Relaxed structures: P-3m1 Ge2Sb2Te5(0001) on F-43m AlSb(111)B

4 cells of Ge2Sb2Te5(0001) on 4 of AlSb(111)B, with [2-1-10] along [10-1]; the film is strained by +2.7% and +2.7% in the plane and −2.6% along its normal. The learned potential PET-MAD placed the film on the substrate, for up to three pairs of terminations. DFT then relaxed up to 6 Å on each side of the interface, with the rest of the substrate held and the rest of the film rigid, and the same atoms of each slab alone.

The strained slab of P-3m1 Ge2Sb2Te5(0001) alone (16 Ge, 16 Sb and 40 Te atoms), relaxed in r2SCAN+rVV10:
72
Lattice="8.7189 0 0 4.3594 7.5508 0 0 0 44.8" pbc="T T F"
Te 2.158 1.257 7.006
Te 6.519 1.257 7.005
Te 4.339 5.033 7.005
Te 8.698 5.033 7.006
Sb 4.385 2.544 8.662
Sb 8.744 2.544 8.662
Sb 6.564 6.32 8.663
Sb 10.924 6.32 8.662
Te 6.516 3.771 10.624
Te 10.875 3.771 10.623
Te 8.695 7.546 10.623
Te 13.055 7.546 10.624
Ge 2.186 1.276 12.271
Ge 6.545 1.276 12.271
Ge 4.366 5.051 12.271
Ge 8.725 5.051 12.271
Te 4.365 2.53 13.958
Te 8.724 2.53 13.958
Te 6.545 6.305 13.958
Te 10.904 6.305 13.958
Ge 4.365 0.017 15.645
Ge 8.724 0.017 15.645
Ge 6.545 3.792 15.645
Ge 10.904 3.792 15.645
Te 2.186 1.272 17.267
Te 6.545 1.272 17.267
Te 4.365 5.047 17.267
Te 8.725 5.047 17.267
Sb 4.364 2.532 19.244
Sb 8.724 2.532 19.244
Sb 6.544 6.307 19.244
Sb 10.903 6.307 19.244
Te 4.365 0.013 20.893
Te 8.725 0.013 20.893
Te 6.545 3.788 20.893
Te 10.904 3.788 20.893
Te 2.186 1.272 23.9
Te 6.545 1.272 23.9
Te 4.365 5.047 23.9
Te 8.725 5.047 23.9
Sb 4.365 2.532 25.55
Sb 8.724 2.532 25.55
Sb 6.544 6.308 25.55
Sb 10.904 6.308 25.55
Te 4.365 0.013 27.527
Te 8.725 0.013 27.527
Te 6.545 3.789 27.527
Te 10.905 3.789 27.527
Ge 2.186 1.276 29.15
Ge 6.545 1.276 29.15
Ge 4.366 5.051 29.15
Ge 8.725 5.051 29.15
Te 4.365 2.53 30.836
Te 8.724 2.53 30.836
Te 6.545 6.305 30.836
Te 10.904 6.305 30.836
Ge 4.365 0.017 32.523
Ge 8.724 0.017 32.523
Ge 6.545 3.792 32.523
Ge 10.904 3.792 32.523
Te 2.188 1.272 34.155
Te 6.547 1.272 34.155
Te 4.368 5.048 34.155
Te 8.727 5.048 34.155
Sb 4.37 2.536 36.123
Sb 8.729 2.536 36.123
Sb 6.55 6.311 36.123
Sb 10.909 6.311 36.123
Te 0.01 0.014 37.776
Te 4.369 0.014 37.776
Te 2.19 3.789 37.776
Te 6.549 3.789 37.776

The interface (28 Al, 16 Ge, 44 Sb and 40 Te atoms), relaxed in r2SCAN+rVV10:
128
Lattice="8.7189 0 0 4.3594 7.5508 0 0 0 71.68" pbc="T T F"
Sb 10.893 6.286 6.984
Al 10.906 4.044 8.679
Al 8.959 7.416 8.68
Al 12.836 7.406 8.67
Sb 2.177 1.254 9.204
Al 6.551 3.777 9.611
Sb 6.549 1.226 9.9
Sb 4.338 5.048 9.902
Sb 8.759 5.053 9.904
Al 2.179 1.258 12.169
Al 6.539 1.267 12.537
Al 4.367 5.029 12.539
Al 8.71 5.029 12.541
Sb 4.359 2.517 13.319
Sb 8.719 2.517 13.319
Sb 6.539 6.292 13.319
Sb 10.899 6.292 13.319
Al 4.359 2.517 15.989
Al 8.719 2.517 15.989
Al 6.539 6.292 15.989
Al 10.899 6.292 15.989
Sb 0 0 16.879
Sb 4.359 0 16.879
Sb 2.18 3.775 16.879
Sb 6.539 3.775 16.879
Al 0 0 19.548
Al 4.359 0 19.548
Al 2.18 3.775 19.548
Al 6.539 3.775 19.548
Sb 2.18 1.258 20.438
Sb 6.539 1.258 20.438
Sb 4.359 5.034 20.438
Sb 8.719 5.034 20.438
Al 2.18 1.258 23.108
Al 6.539 1.258 23.108
Al 4.359 5.034 23.108
Al 8.719 5.034 23.108
Sb 4.359 2.517 23.998
Sb 8.719 2.517 23.998
Sb 6.539 6.292 23.998
Sb 10.899 6.292 23.998
Al 4.37 2.524 26.661
Al 8.707 2.527 26.663
Al 6.541 6.278 26.663
Al 10.908 6.298 26.664
Sb 4.34 0.013 27.541
Sb 2.181 3.753 27.542
Sb 6.537 3.775 27.531
Sb 0.032 0.019 27.561
Al 10.887 4.508 30.082
Al 9.345 7.178 30.082
Al 12.408 7.165 30.092
Al 6.53 3.771 30.177
Sb 6.512 1.343 31.336
Sb 4.419 4.97 31.336
Sb 8.63 4.986 31.329
Te 4.366 2.523 34.014
Te 8.777 2.517 34.046
Te 6.566 6.343 34.047
Te 10.928 6.311 34.052
Sb 0.069 0.044 35.707
Sb 4.43 0.051 35.689
Sb 2.255 3.816 35.688
Sb 6.623 3.828 35.726
Te 2.208 1.276 37.712
Te 6.557 1.296 37.679
Te 4.401 5.031 37.679
Te 8.718 5.034 37.669
Ge 4.402 2.547 39.311
Ge 8.761 2.547 39.311
Ge 6.581 6.322 39.311
Ge 10.941 6.322 39.311
Te 0.042 0.025 40.998
Te 4.401 0.025 40.998
Te 2.221 3.801 40.998
Te 6.581 3.801 40.998
Ge 2.221 1.288 42.684
Ge 6.581 1.288 42.684
Ge 4.401 5.063 42.684
Ge 8.76 5.063 42.684
Te 4.401 2.543 44.307
Te 8.761 2.543 44.307
Te 6.581 6.318 44.307
Te 10.941 6.318 44.307
Sb 0.041 0.028 46.284
Sb 4.4 0.028 46.284
Sb 2.22 3.803 46.284
Sb 6.58 3.803 46.284
Te 2.221 1.284 47.933
Te 6.581 1.284 47.933
Te 4.401 5.06 47.933
Te 8.761 5.06 47.933
Te 4.401 2.543 50.94
Te 8.761 2.543 50.94
Te 6.581 6.318 50.94
Te 10.941 6.318 50.94
Sb 0.041 0.028 52.59
Sb 4.401 0.028 52.59
Sb 2.221 3.803 52.59
Sb 6.58 3.803 52.59
Te 2.222 1.284 54.567
Te 6.581 1.284 54.567
Te 4.401 5.06 54.567
Te 8.761 5.06 54.567
Ge 4.402 2.547 56.19
Ge 8.761 2.547 56.19
Ge 6.581 6.322 56.19
Ge 10.941 6.322 56.19
Te 0.042 0.025 57.876
Te 4.401 0.025 57.876
Te 2.221 3.801 57.876
Te 6.581 3.801 57.876
Ge 2.221 1.288 59.563
Ge 6.581 1.288 59.563
Ge 4.401 5.063 59.563
Ge 8.76 5.063 59.563
Te 4.404 2.544 61.195
Te 8.763 2.544 61.195
Te 6.583 6.319 61.195
Te 10.943 6.319 61.195
Sb 0.046 0.032 63.163
Sb 4.406 0.032 63.163
Sb 2.226 3.807 63.163
Sb 6.586 3.807 63.163
Te 2.226 1.285 64.816
Te 6.585 1.285 64.816
Te 4.405 5.06 64.816
Te 8.765 5.06 64.816
